Relaxed point defects in CaO2H2 (P-3m1)

Each is one defect in a periodic cell, named by the atoms that it adds and removes. Nearby atoms may have rearranged, and its site needn't be the most stable one. Unless it was free, the lattice is the bulk crystal's, which may come from another functional.

One Ca vacancy (Ca17H36O36, charge -2), relaxed in r2SCAN+rVV10:
89
Lattice="-10.7041 0 0 -5.352 -9.27 0 -5.352 3.09 9.5227" pbc="T T T"
Ca -3.585 -6.203 0.004
Ca -8.939 -3.056 0.003
Ca -5.357 -3.086 0.012
Ca -7.17 0.002 0.014
O -7.165 -4.139 1.117
O -3.545 -4.13 1.116
O -5.346 -0.998 1.121
O -12.494 -7.214 1.187
O -8.921 -7.218 1.171
O -10.707 -4.113 1.173
O -5.356 -6.819 1.344
O -8.593 -1.22 1.345
O -2.132 -1.233 1.338
H -12.197 -0.849 1.949
H -16.038 -7.551 1.973
H -9.183 -0.882 2.028
H -9.066 -7.151 2.125
H -12.353 -7.115 2.139
H -10.715 -4.274 2.127
H -6.953 -4.051 2.058
H -14.436 -3.989 2.055
H -5.29 -1.229 2.059
H -12.649 -5.053 2.639
H -5.378 0.848 2.645
H -14.094 -8.167 2.678
H -7.277 -8.121 2.682
H -5.358 -5.552 2.716
H -8.763 -5.068 2.65
H -10.702 -2.236 2.675
H -7.457 -1.867 2.718
H -3.209 -1.858 2.708
O -12.469 -5.156 3.586
O -8.938 -5.163 3.599
O -16.068 -5.129 3.606
O -14.295 -2.072 3.592
O -7.119 -2.068 3.62
O -10.699 -2.041 3.623
O -12.468 1.027 3.628
O -8.931 1.015 3.624
O -5.356 1.057 3.592
Ca -14.288 -6.158 4.745
Ca -10.706 -6.18 4.747
Ca -3.583 -0.022 4.744
Ca -17.83 -6.159 4.772
Ca -12.517 -3.087 4.753
Ca -8.892 -3.094 4.759
Ca -5.352 -3.093 4.756
Ca -10.702 -0.001 4.77
Ca -7.12 -0.024 4.769
O -16.053 -7.235 5.925
O -12.476 -7.198 5.892
O -8.943 -7.208 5.89
O -14.291 -4.115 5.897
O -10.71 -4.138 5.885
O -7.114 -4.11 5.92
O -5.342 -1.052 5.906
O -12.472 -1.016 5.915
O -8.941 -1.021 5.928
H -18.204 -4.326 6.804
H -13.939 -4.322 6.794
H -10.692 -3.94 6.833
H -16.051 -0.643 6.802
H -14.138 1.931 6.837
H -7.326 1.996 6.836
H -16.035 -7.018 6.87
H -12.653 -1.105 6.863
H -8.756 -1.133 6.873
H -10.705 -1.9 7.389
H -9.065 0.935 7.38
H -12.339 0.981 7.394
H -12.204 -5.299 7.515
H -16.114 -4.944 7.462
H -6.977 -2.201 7.459
H -14.45 -2.145 7.459
H -5.387 1.351 7.518
H -9.211 -5.35 7.578
O -12.823 -4.956 8.169
O -19.274 -4.943 8.173
O -16.05 0.645 8.173
O -10.702 -2.064 8.341
O -12.496 1.04 8.347
O -8.917 1.032 8.33
O -16.064 -5.18 8.4
O -17.871 -2.046 8.397
O -14.249 -2.04 8.4
Ca -14.243 -6.179 9.506
Ca -16.058 -3.09 9.506
Ca -12.474 -3.118 9.514
Ca -7.122 0.027 9.506

One Ca vacancy (Ca17H36O36, charge -1, atomic moments summing to 0.9 μB), loosely relaxed in r2SCAN+rVV10:
89
Lattice="-10.7041 0 0 -5.352 -9.27 0 -5.352 3.09 9.5227" pbc="T T T"
Ca -5.351 -3.079 0.005
Ca -1.781 -3.072 0.002
Ca -7.155 0.004 0.01
O -7.156 -4.133 1.135
O -3.55 -4.137 1.131
O -5.359 -1.004 1.127
O -12.502 -7.214 1.181
O -8.905 -7.218 1.167
O -10.705 -4.114 1.168
O -5.359 -6.829 1.339
O -8.611 -1.219 1.334
O -2.129 -1.238 1.336
H -16.047 -7.503 2.032
H -12.217 -0.859 1.976
H -9.067 -7.152 2.118
H -12.349 -7.108 2.13
H -10.711 -4.279 2.122
H -6.965 -4.051 2.081
H -14.427 -3.981 2.071
H -5.277 -1.229 2.066
H -9.167 -0.895 2.055
H -12.649 -5.058 2.649
H -14.072 -8.139 2.667
H -7.309 -8.115 2.668
H -5.359 -5.485 2.689
H -8.781 -5.078 2.655
H -10.711 -2.258 2.667
H -7.414 -1.909 2.69
H -3.223 -1.875 2.701
H -5.378 0.845 2.651
O -12.469 -5.161 3.596
O -8.94 -5.162 3.607
O -16.072 -5.124 3.601
O -14.3 -2.076 3.59
O -7.121 -2.077 3.609
O -10.697 -2.038 3.61
O -12.466 1.031 3.609
O -8.933 1.021 3.606
O -5.356 1.053 3.597
Ca -12.51 -3.089 4.746
Ca -3.582 -0.021 4.742
Ca -14.283 -6.159 4.753
Ca -10.711 -6.175 4.753
Ca -7.133 -6.152 4.77
Ca -8.904 -3.102 4.761
Ca -5.352 -3.091 4.756
Ca -10.704 0.002 4.756
Ca -7.121 -0.016 4.763
O -16.055 -7.233 5.917
O -12.48 -7.203 5.909
O -8.944 -7.212 5.905
O -14.289 -4.104 5.906
O -10.714 -4.14 5.903
O -7.111 -4.102 5.924
O -5.341 -1.055 5.912
O -12.471 -1.016 5.907
O -8.941 -1.018 5.917
H -18.186 -4.306 6.814
H -13.99 -4.275 6.824
H -10.697 -3.919 6.846
H -16.051 -0.704 6.827
H -14.106 1.932 6.846
H -7.344 1.964 6.847
H -16.03 -7.024 6.863
H -12.63 -1.096 6.859
H -8.765 -1.122 6.865
H -6.985 -2.205 7.445
H -14.438 -2.138 7.439
H -10.705 -1.901 7.396
H -9.063 0.925 7.388
H -12.339 0.976 7.402
H -12.235 -5.282 7.468
H -9.189 -5.327 7.538
H -16.125 -4.95 7.451
H -5.371 1.317 7.48
O -12.801 -4.958 8.182
O -19.28 -4.945 8.179
O -16.049 0.65 8.179
O -10.704 -2.066 8.349
O -8.911 1.032 8.337
O -16.051 -5.177 8.391
O -17.858 -2.046 8.386
O -14.255 -2.047 8.386
O -12.502 1.035 8.353
Ca -14.25 -6.181 9.514
Ca -19.625 -3.112 9.519
Ca -16.054 -3.093 9.511
Ca -12.486 -3.103 9.515
Ca -14.282 0.006 9.521

One interstitial O atom (Ca18H36O37, charge -2), relaxed in r2SCAN+rVV10:
91
Lattice="-10.7041 0 0 -5.352 -9.27 0 -5.352 3.09 9.5227" pbc="T T T"
Ca -10.702 -0.001 0.075
Ca -10.707 -6.183 0.151
O -5.356 -6.98 1.114
O -7.144 -4.123 1.085
O -3.566 -4.123 1.084
O -8.727 -1.146 1.107
O -1.99 -1.15 1.116
O -5.357 -1.018 1.085
O -12.512 -7.225 1.178
O -8.901 -7.229 1.178
O -10.708 -4.096 1.175
H -16.059 -7.678 1.819
H -12.086 -0.796 1.817
H -9.326 -0.797 1.818
H -14.34 -4.069 2.048
H -7.073 -4.076 2.049
H -5.349 -1.107 2.049
H -12.845 -7.417 2.076
H -8.57 -7.42 2.076
H -10.706 -3.712 2.073
O -10.707 -0.001 2.382
H -10.701 -8.167 2.711
H -5.348 -5.556 2.685
H -12.416 -5.194 2.713
H -8.988 -5.196 2.712
H -7.479 -1.854 2.683
H -3.213 -1.856 2.683
H -10.705 -1.592 2.941
H -12.078 0.79 2.948
H -9.325 0.793 2.945
O -16.048 -5.178 3.586
O -10.699 -2.291 3.646
O -14.247 -2.054 3.58
O -7.154 -2.047 3.582
O -8.716 1.142 3.647
O -12.49 -5.147 3.676
O -8.912 -5.149 3.675
O -5.344 1.017 3.675
O -12.682 1.141 3.655
Ca -5.349 -3.092 4.614
Ca -10.702 -0.002 4.69
Ca -17.843 -6.182 4.782
Ca -14.267 -6.179 4.778
Ca -10.7 -6.183 4.775
Ca -12.488 -3.096 4.775
Ca -8.916 -3.096 4.774
Ca -14.276 -0.001 4.779
Ca -7.128 -0.001 4.78
O -16.055 -7.226 5.922
O -14.319 -4.098 5.901
O -7.084 -4.099 5.902
O -5.349 -1.091 5.905
O -12.471 -1.028 5.923
O -8.929 -1.029 5.922
O -12.468 -7.208 5.974
O -8.932 -7.206 5.974
O -10.7 -4.145 5.968
H -17.773 -4.088 6.869
H -14.331 -4.082 6.868
H -10.703 -4.125 6.935
H -16.05 -1.108 6.872
H -12.448 -1.004 6.889
H -8.96 -1.003 6.888
H -10.704 2.006 6.889
H -14.269 2.052 6.941
H -7.138 2.055 6.941
H -10.707 -2.037 7.345
H -12.472 1.02 7.342
H -8.938 1.023 7.34
H -12.432 -5.188 7.396
H -8.975 -5.182 7.396
H -16.058 -5.06 7.412
H -14.349 -2.101 7.413
H -7.057 -2.109 7.413
H -5.357 1.097 7.393
O -10.706 -2.038 8.312
O -12.473 1.021 8.309
O -8.937 1.021 8.307
O -19.639 -5.153 8.362
O -12.48 -5.153 8.361
O -16.061 -5.095 8.379
O -17.793 -2.088 8.38
O -14.321 -2.086 8.379
O -16.057 1.043 8.359
Ca -17.836 -6.18 9.505
Ca -14.278 -6.181 9.503
Ca -12.49 -3.085 9.504
Ca -8.924 -3.08 9.503
Ca -14.268 -0.003 9.5
Ca -10.706 0.004 9.512
Ca -7.14 -0.002 9.5

One interstitial H atom (Ca18H37O36, charge -1), loosely relaxed in r2SCAN+rVV10:
91
Lattice="-10.7041 0 0 -5.352 -9.27 0 -5.352 3.09 9.5227" pbc="T T T"
Ca -10.706 -6.182 0.095
O -8.899 -7.218 1.149
O -5.353 -7.068 1.062
O -10.698 -4.098 1.148
O -7.146 -4.129 1.094
O -3.546 -4.12 1.095
O -8.78 -1.111 1.062
O -1.868 -1.079 1.07
O -5.34 -1.012 1.094
O -12.51 -7.226 1.155
H -15.987 -7.598 1.875
H -9.244 -0.78 1.854
H -12.224 -0.897 1.955
H -12.801 -7.394 2.068
H -8.703 -7.343 2.091
H -14.3 -4.12 2.062
H -7.088 -4.081 2.059
H -10.71 -3.844 2.084
H -5.379 -1.063 2.059
H -10.575 0.038 2.373
H -3.358 -1.937 2.647
H -10.742 -8.186 2.685
H -5.347 -5.453 2.663
H -12.448 -5.215 2.685
H -8.939 -5.155 2.679
H -7.418 -1.893 2.668
H -10.634 -1.7 2.835
H -12.181 0.909 2.808
H -9.279 0.801 2.906
O -16.042 -5.171 3.592
O -12.489 -5.137 3.649
O -8.894 -5.141 3.645
O -14.244 -2.048 3.594
O -7.148 -2.043 3.589
O -5.331 1.017 3.649
O -10.696 -2.18 3.677
O -12.575 1.083 3.675
O -8.763 1.115 3.677
Ca -5.346 -3.092 4.642
Ca -10.7 -6.174 4.748
Ca -17.828 -6.176 4.785
Ca -14.253 -6.162 4.793
Ca -12.483 -3.106 4.773
Ca -8.91 -3.094 4.785
Ca -14.272 0.006 4.777
Ca -10.687 0.002 4.758
Ca -7.106 0 4.8
O -16.047 -7.217 5.937
O -12.462 -7.203 5.949
O -8.92 -7.206 5.933
O -14.3 -4.09 5.906
O -10.695 -4.134 5.935
O -7.087 -4.098 5.905
O -5.334 -1.077 5.907
O -12.47 -1.025 5.931
O -8.911 -1.03 5.939
H -17.772 -4.084 6.872
H -14.326 -4.074 6.873
H -10.699 -4.128 6.902
H -16.041 -1.105 6.874
H -12.472 -1.027 6.898
H -8.923 -1.017 6.906
H -10.691 2.046 6.904
H -14.267 2.055 6.901
H -7.101 2.078 6.916
H -12.472 -5.153 7.364
H -8.931 -5.161 7.356
H -16.044 -5.071 7.391
H -14.338 -2.1 7.394
H -7.066 -2.091 7.392
H -10.701 -2.039 7.357
H -12.458 1.016 7.351
H -8.909 1.037 7.366
H -5.348 1.048 7.364
O -12.476 -5.153 8.331
O -19.62 -5.146 8.323
O -10.701 -2.041 8.324
O -16.052 1.044 8.331
O -12.468 1.023 8.319
O -8.922 1.03 8.333
O -16.044 -5.102 8.358
O -17.795 -2.076 8.359
O -14.308 -2.083 8.361
Ca -21.385 -6.179 9.511
Ca -17.817 -6.168 9.47
Ca -14.282 -6.174 9.483
Ca -12.488 -3.071 9.48
Ca -8.913 -3.075 9.469
Ca -14.265 -0.015 9.473
Ca -10.696 -0.005 9.515
Ca -7.124 -0.005 9.484

O in place of one Ca atom (Ca17H36O37, charge -2), relaxed in r2SCAN+rVV10:
90
Lattice="-10.7041 0 0 -5.352 -9.27 0 -5.352 3.09 9.5227" pbc="T T T"
Ca -12.485 -9.204 0.016
Ca -7.036 -6.173 0.043
Ca -14.224 -6.1 0.065
Ca -8.795 -3.045 0.151
O -3.472 -4.011 1.089
O -5.313 -0.95 1.109
O -8.866 -7.159 1.199
O -12.439 -7.138 1.191
O -7.035 -4.094 1.163
O -10.68 -4.019 1.151
O -5.262 -6.794 1.379
O -2.196 -1.201 1.44
O -8.594 -1.142 1.359
H -16.024 -7.521 2.01
H -14.335 -3.73 2.003
H -5.191 -1.237 2.026
H -12.183 -0.834 1.971
H -12.258 -7.097 2.14
H -9.057 -7.087 2.145
H -10.847 -4.186 2.09
H -6.792 -4.078 2.101
H -9.104 -0.705 2.051
H -14.173 -7.988 2.641
H -12.785 -5.068 2.609
H -5.324 0.756 2.624
H -7.384 -8.107 2.719
H -8.791 -5.006 2.713
H -10.579 -2.197 2.687
H -7.496 -1.938 2.742
H -3.217 -1.765 2.735
H -5.35 -5.562 2.76
O -12.531 -5.148 3.541
O -16.112 -5.139 3.648
O -14.368 -2.046 3.581
O -10.698 -2.043 3.636
O -9 1.044 3.563
O -5.372 1.015 3.559
O -8.975 -5.152 3.652
O -7.196 -2.137 3.655
O -12.539 1.054 3.661
Ca -10.78 -6.192 4.704
Ca -12.547 -3.069 4.684
Ca -5.383 -3.111 4.728
Ca -7.21 -0.027 4.652
Ca -14.312 -6.162 4.796
Ca -17.878 -6.146 4.846
Ca -10.745 0.019 4.755
Ca -3.619 -0.01 4.784
Ca -8.971 -3.111 4.876
O -12.559 -7.282 5.807
O -16.096 -7.22 5.918
O -8.999 -7.211 5.884
O -14.288 -4.08 5.91
O -10.833 -4.15 5.902
O -12.523 -1.027 5.886
O -8.972 -1.009 5.897
O -7.116 -4.057 5.974
O -5.442 -0.976 5.965
H -6.808 1.966 6.716
H -18.206 -4.337 6.846
H -13.876 -4.318 6.766
H -11.289 -4.295 6.754
H -16.515 -1.373 6.778
H -8.91 -0.816 6.845
H -14.554 2.042 6.83
H -12.472 -1.075 6.852
H -10.641 2.01 6.881
H -5.236 0.247 7.163
H -10.571 -2.172 7.421
H -12.593 1.115 7.434
H -8.64 1.282 7.384
H -16.048 -4.951 7.476
H -7.269 -2.397 7.503
H -14.245 -2.101 7.496
H -9.285 -5.119 7.728
O -15.761 0.658 8.054
H -11.916 -5.624 8.167
O -12.601 -4.935 8.226
O -19.198 -4.818 8.196
O -5.975 1.818 8.18
O -17.737 -1.944 8.329
O -8.94 1.096 8.288
O -16 -5.093 8.433
O -10.648 -2.012 8.372
O -12.473 1.084 8.393
O -14.181 -1.98 8.454
Ca -14.195 -6.117 9.511
Ca -15.999 -3.026 9.516
Ca -10.647 0.067 9.451
Ca -7.073 0.175 9.462

O in place of one Ca atom (Ca17H36O37, charge -1, atomic moments summing to 0.9 μB), relaxed in r2SCAN+rVV10:
90
Lattice="-10.7041 0 0 -5.352 -9.27 0 -5.352 3.09 9.5227" pbc="T T T"
Ca -12.501 -9.226 0.016
Ca -8.847 -9.234 0.043
Ca -7.036 -6.175 0.013
Ca -14.246 -6.137 0.047
Ca -12.433 -2.981 0.078
Ca -8.776 -3.084 0.196
O -3.488 -4.07 1.106
O -5.336 -0.966 1.131
O -8.831 -7.174 1.208
O -12.444 -7.131 1.153
O -10.667 -4.082 1.172
O -7.015 -4.125 1.188
O -5.267 -6.801 1.371
O -8.598 -1.169 1.377
O -2.194 -1.234 1.491
H -16.091 -7.551 1.965
H -14.409 -3.916 2.037
H -5.274 -1.267 2.05
H -9.113 -0.699 2.043
H -12.296 -7.086 2.108
H -9.017 -7.015 2.144
H -10.756 -4.244 2.123
H -6.687 -4.186 2.099
H -12.221 -0.864 2.072
H -12.754 -5.05 2.618
H -5.347 0.745 2.623
H -7.324 -8.024 2.675
H -14.283 -7.897 2.656
H -8.679 -4.955 2.707
H -10.574 -2.138 2.707
H -5.328 -5.6 2.763
H -7.425 -1.923 2.766
H -3.268 -1.82 2.759
O -16.101 -5.127 3.628
O -12.531 -5.124 3.559
O -8.942 -5.12 3.625
O -14.388 -2.05 3.633
O -5.373 1.009 3.559
O -12.485 1.102 3.614
O -9.017 1.114 3.585
O -7.127 -2.078 3.688
O -10.701 -1.998 3.656
Ca -7.25 0.04 4.606
Ca -3.539 0.036 4.641
Ca -10.744 -6.163 4.656
Ca -12.531 -3.053 4.712
Ca -5.373 -3.138 4.743
Ca -17.868 -6.124 4.844
Ca -14.308 -6.114 4.829
Ca -8.94 -3.066 4.845
Ca -10.736 0.061 4.786
O -12.513 -7.235 5.812
O -9.006 -7.24 5.84
O -10.764 -4.144 5.878
O -14.299 -4.031 5.943
O -12.544 -0.98 5.876
O -8.956 -0.965 5.897
O -16.088 -7.18 5.956
O -7.116 -4.034 5.975
O -5.582 -0.913 6.201
H -5.22 -0.157 6.738
H -6.806 1.996 6.715
H -18.197 -4.363 6.834
H -13.882 -4.283 6.803
H -11.087 -4.131 6.792
H -12.574 -1.033 6.843
H -8.809 -0.846 6.846
H -14.472 2.001 6.799
H -10.731 2.149 6.922
H -6.111 -1.366 6.97
H -10.566 -2.039 7.392
H -12.56 1.039 7.432
H -8.736 1.222 7.41
H -15.982 -4.975 7.494
H -7.247 -2.599 7.537
H -14.233 -2.184 7.506
H -9.252 -5.094 7.617
H -12.211 -5.513 7.725
O -12.785 -4.878 8.172
O -19.198 -4.837 8.159
O -17.65 -1.948 8.198
O -15.832 0.736 8.172
O -5.882 1.845 8.3
O -16.013 -5.153 8.445
O -14.185 -1.953 8.445
O -10.639 -2.021 8.356
O -12.487 1.059 8.396
O -8.841 1.057 8.358
Ca -15.967 -3.067 9.513
Ca -10.644 0.058 9.461

O in place of one H atom (Ca18H35O37, charge +1, atomic moments summing to 1.7 μB), relaxed in r2SCAN+rVV10:
90
Lattice="-10.7041 0 0 -5.352 -9.27 0 -5.352 3.09 9.5227" pbc="T T T"
Ca -10.703 -6.183 0.015
Ca -12.485 -3.092 0.017
Ca -5.347 -3.085 0.019
Ca -7.128 -0.002 0.022
O -12.538 -7.194 1.126
O -8.876 -7.205 1.14
O -5.33 -7.206 1.128
O -7.127 -4.164 1.144
O -3.572 -4.173 1.123
O -8.954 -1.001 1.14
O -1.753 -1.002 1.134
O -10.692 -4.121 1.159
O -5.346 -1.032 1.173
H -8.978 -7.212 2.103
H -12.576 -7.078 2.087
H -14.213 -4.261 2.086
H -10.605 -4.079 2.123
H -7.283 -4.096 2.097
H -8.986 -1.161 2.095
H -12.503 -1.053 2.1
H -5.264 -0.994 2.137
O -16.027 -7.202 2.392
H -8.94 -5.215 2.624
H -12.354 -5.064 2.626
H -10.775 -2.059 2.624
H -10.807 -8.257 2.677
H -7.353 -8.334 2.668
H -5.472 -4.863 2.673
H -3.612 -2.139 2.675
H -7.014 -1.978 2.681
H -8.711 0.796 2.673
O -16.064 -5.056 3.616
O -12.479 -5.144 3.582
O -8.927 -5.141 3.588
O -14.274 -2.054 3.638
O -10.702 -2.064 3.588
O -7.118 -2.048 3.64
O -12.556 0.998 3.622
O -8.835 0.98 3.616
O -5.348 1.025 3.638
Ca -14.259 -6.172 4.704
Ca -8.917 -3.087 4.746
Ca -10.705 -0.015 4.744
Ca -10.707 -6.176 4.772
Ca -7.154 -6.17 4.752
Ca -16.054 -3.067 4.837
Ca -12.486 -3.091 4.775
Ca -14.291 -0.01 4.81
Ca -7.115 -0.009 4.843
O -16.053 -7.205 5.843
O -12.5 -7.184 5.92
O -8.921 -7.198 5.928
O -14.255 -4.144 5.922
O -10.699 -4.116 5.924
O -7.151 -4.13 5.925
O -12.472 -1.035 5.927
O -8.942 -1.037 5.923
O -5.356 -1.028 5.995
H -10.637 2.092 6.808
H -14.285 -4.243 6.884
H -17.88 -4.105 6.892
H -10.647 -4.094 6.89
H -8.948 -1.069 6.889
H -12.499 -0.961 6.891
H -14.241 2.011 6.893
H -7.237 2.121 6.883
H -15.976 -0.995 6.959
H -8.933 -5.203 7.415
H -16.124 -5.128 7.411
H -12.41 -5.097 7.423
H -14.317 -2.094 7.362
H -10.765 -2.058 7.417
H -6.98 -1.967 7.362
H -8.921 0.962 7.41
H -5.408 0.988 7.361
H -12.42 1.078 7.413
O -17.772 -2.028 8.324
O -14.322 -2.031 8.328
O -16.055 0.968 8.328
O -19.641 -5.149 8.383
O -16.058 -5.144 8.377
O -12.464 -5.137 8.391
O -10.712 -2.08 8.385
O -12.482 1.031 8.378
O -8.912 1.025 8.376
Ca -8.811 -3.029 9.346
Ca -12.592 -3.032 9.402
Ca -5.349 2.966 9.394
Ca -14.263 0.001 9.503
Ca -8.925 3.084 9.508

O in place of one H atom (Ca18H35O37, charge +2, atomic moments summing to 0.9 μB), relaxed in r2SCAN+rVV10:
90
Lattice="-10.7041 0 0 -5.352 -9.27 0 -5.352 3.09 9.5227" pbc="T T T"
Ca -10.694 -6.177 0.016
Ca -12.474 -3.092 0.017
Ca -5.338 -3.086 0.028
Ca -7.122 0.004 0.033
O -12.517 -7.185 1.128
O -8.866 -7.206 1.145
O -5.32 -7.203 1.135
O -7.118 -4.162 1.15
O -3.552 -4.169 1.134
O -1.742 -1.002 1.141
O -10.677 -4.112 1.158
O -8.947 -1.001 1.15
O -5.339 -1.031 1.181
H -9.002 -7.265 2.102
H -12.631 -7.111 2.087
H -14.26 -4.29 2.095
H -10.578 -4.066 2.12
H -7.323 -4.061 2.093
H -9.02 -1.219 2.093
H -12.553 -1.024 2.104
H -5.231 -0.968 2.142
O -16.012 -7.197 2.394
H -8.936 -5.258 2.632
H -12.356 -5.058 2.622
H -10.843 -2.039 2.625
H -7.343 -8.304 2.672
H -10.86 -8.227 2.683
H -5.562 -4.851 2.674
H -3.609 -2.186 2.677
H -6.999 -1.95 2.682
H -8.749 0.707 2.677
O -12.474 -5.132 3.581
O -8.928 -5.135 3.594
O -16.072 -5.039 3.606
O -10.702 -2.056 3.583
O -14.27 -2.049 3.635
O -7.116 -2.047 3.639
O -12.558 1 3.63
O -8.824 0.971 3.609
O -5.346 1.024 3.638
Ca -14.268 -6.179 4.66
Ca -8.919 -3.083 4.738
Ca -10.704 -0.01 4.747
Ca -10.71 -6.176 4.774
Ca -7.155 -6.168 4.755
Ca -16.052 -3.066 4.844
Ca -12.483 -3.092 4.78
Ca -14.289 -0.007 4.808
Ca -7.118 -0.007 4.855
O -16.048 -7.202 5.845
O -12.511 -7.174 5.916
O -8.927 -7.192 5.933
O -14.25 -4.158 5.913
O -10.696 -4.12 5.927
O -7.161 -4.128 5.927
O -12.474 -1.041 5.929
O -8.95 -1.041 5.929
O -5.35 -1.03 5.996
H -10.595 2.113 6.807
H -14.264 -4.282 6.874
H -17.892 -4.088 6.894
H -10.616 -4.088 6.892
H -8.942 -1.102 6.895
H -12.507 -0.956 6.893
H -14.243 1.998 6.898
H -7.26 2.135 6.878
H -15.951 -0.995 6.958
H -8.917 -5.227 7.416
H -16.131 -5.127 7.404
H -12.386 -5.091 7.417
H -14.306 -2.116 7.357
H -10.769 -2.043 7.42
H -6.954 -1.948 7.36
H -8.924 0.935 7.407
H -5.421 0.995 7.354
H -12.372 1.103 7.412
O -17.769 -2.021 8.32
O -14.314 -2.029 8.321
O -16.052 0.977 8.32
O -19.639 -5.148 8.382
O -16.054 -5.142 8.369
O -12.461 -5.132 8.383
O -10.705 -2.076 8.387
O -12.469 1.04 8.374
O -8.907 1.026 8.371
Ca -8.799 -3.026 9.342
Ca -12.59 -3.026 9.409
Ca -5.348 2.97 9.399
Ca -14.269 -6.183 9.5
Ca -14.255 0.005 9.487
